Relaxed point defects in SmTlSe2 (R-3m)

Each is one defect in a periodic cell, named by the atoms that it adds and removes. Nearby atoms may have rearranged, and its site needn't be the most stable one. Unless it was free, the lattice is the bulk crystal's, which may come from another functional.

One Se vacancy (Se31Sm16Tl16), relaxed in r2SCAN:
63
Lattice="8.4978 -4.9062 -7.7342 0 9.8124 -7.7342 16.9955 9.8124 -7.7342" pbc="T T T"
Tl 21.276 9.848 -19.344
Tl 19.167 13.501 -19.344
Se 12.748 7.36 -17.106
Se 16.996 7.353 -17.102
Se 21.243 7.36 -17.106
Se 14.866 11.042 -17.102
Se 19.125 11.042 -17.102
Se 16.996 14.717 -17.106
Sm 8.498 4.906 -15.455
Sm 14.869 8.585 -15.489
Sm 19.122 8.585 -15.489
Sm 23.367 8.561 -15.483
Sm 16.996 12.267 -15.489
Sm 21.251 12.269 -15.493
Sm 19.098 15.956 -15.483
Se 10.626 6.135 -13.864
Se 14.874 6.129 -13.883
Se 19.117 6.129 -13.883
Se 23.365 6.135 -13.864
Se 12.745 9.816 -13.883
Se 16.996 9.812 -13.885
Se 21.246 9.816 -13.883
Se 14.867 13.492 -13.883
Se 19.124 13.492 -13.883
Se 16.996 17.167 -13.864
Tl 12.715 0.036 -11.61
Tl 14.824 3.689 -11.61
Tl 12.734 7.352 -11.649
Tl 16.996 7.364 -11.613
Tl 21.257 7.352 -11.649
Tl 6.389 10.993 -11.61
Tl 10.607 10.993 -11.61
Tl 14.876 11.036 -11.613
Tl 19.115 11.036 -11.613
Tl 16.996 14.733 -11.649
Tl 6.61 3.816 -11.314
Tl 10.385 3.816 -11.314
Tl 8.498 7.086 -11.314
Se 8.498 -2.461 -9.361
Se 6.392 1.239 -9.359
Se 10.604 1.239 -9.359
Se 4.269 4.916 -9.359
Se 12.727 4.916 -9.359
Se 2.118 8.59 -9.361
Se 6.374 8.564 -9.359
Se 10.621 8.564 -9.359
Se 14.878 8.59 -9.361
Sm 12.74 2.457 -7.759
Sm 8.498 9.805 -7.759
Sm 10.624 -1.251 -7.749
Sm 8.498 2.344 -7.673
Sm 14.893 6.144 -7.749
Sm 6.279 6.187 -7.673
Sm 10.716 6.187 -7.673
Sm 4.228 9.826 -7.749
Sm 12.768 9.826 -7.749
Se 6.406 3.698 -6.181
Se 10.59 3.698 -6.181
Se 8.498 7.322 -6.181
Se 8.498 -0.014 -6.142
Se 4.237 7.366 -6.142
Se 12.758 7.366 -6.142
Tl 8.498 4.906 -3.871
